Relaxed crystal structures

EuBi2 (I41/amd), relaxed in r2SCAN:
{"group": "I4_1/amd", "origin": 2, "cell": {"a": 4.702, "c": 34.773}, "sites": [["Eu", "8e", 0, 0.25, 0.3018], ["Bi", "8e", 0, 0.25, 0.1227], ["Bi", "8e", 0, 0.25, 0.7812]]}

EuAgBi (P63mc), relaxed in r2SCAN:
{"group": "P6_3mc", "cell": {"a": 4.92, "c": 8.014}, "sites": [["Eu", "2a", 0, 0, 0], ["Ag", "2b", "1/3", "2/3", 0.3012], ["Bi", "2b", "1/3", "2/3", 0.7217]]}

EuCuBi (P63/mmc), relaxed in r2SCAN:
{"group": "P6_3/mmc", "cell": {"a": 4.601, "c": 8.588}, "sites": [["Eu", "2a", 0, 0, 0], ["Cu", "2c", "1/3", "2/3", 0.25], ["Bi", "2d", "1/3", "2/3", 0.75]]}

EuPdBi (Pnma), relaxed in r2SCAN:
{"group": "Pnma", "cell": {"a": 7.716, "b": 4.831, "c": 8.141}, "sites": [["Eu", "4c", 0.009, 0.25, 0.7051], ["Pd", "4c", 0.3095, 0.25, 0.4207], ["Bi", "4c", 0.1964, 0.25, 0.0924]]}

EuPdBi (P63mc), relaxed in r2SCAN:
{"group": "P6_3mc", "cell": {"a": 4.762, "c": 7.814}, "sites": [["Eu", "2a", 0, 0, 0], ["Pd", "2b", "1/3", "2/3", 0.3084], ["Bi", "2b", "1/3", "2/3", 0.7268]]}

EuPtBi (P63mc), relaxed in r2SCAN:
{"group": "P6_3mc", "cell": {"a": 4.713, "c": 7.963}, "sites": [["Eu", "2a", 0, 0, 0], ["Pt", "2b", "1/3", "2/3", 0.3073], ["Bi", "2b", "1/3", "2/3", 0.727]]}

EuAgBi (Pnma), relaxed in r2SCAN:
{"group": "Pnma", "cell": {"a": 7.985, "b": 4.901, "c": 8.568}, "sites": [["Eu", "4c", -0.0048, 0.25, 0.7152], ["Ag", "4c", 0.3223, 0.25, 0.4205], ["Bi", "4c", 0.2287, 0.25, 0.0931]]}

EuPd2Bi2 (P4/nmm), relaxed in r2SCAN:
{"group": "P4/nmm", "origin": 2, "cell": {"a": 4.811, "c": 10.849}, "sites": [["Eu", "2c", 0.25, 0.25, 0.2338], ["Pd", "2a", 0.75, 0.25, 0], ["Pd", "2c", 0.25, 0.25, 0.6288], ["Bi", "2b", 0.75, 0.25, 0.5], ["Bi", "2c", 0.25, 0.25, 0.8748]]}

EuPtBi (P63/mmc), relaxed in r2SCAN:
{"group": "P6_3/mmc", "cell": {"a": 4.688, "c": 8.368}, "sites": [["Eu", "2a", 0, 0, 0], ["Pt", "2c", "1/3", "2/3", 0.25], ["Bi", "2d", "1/3", "2/3", 0.75]]}
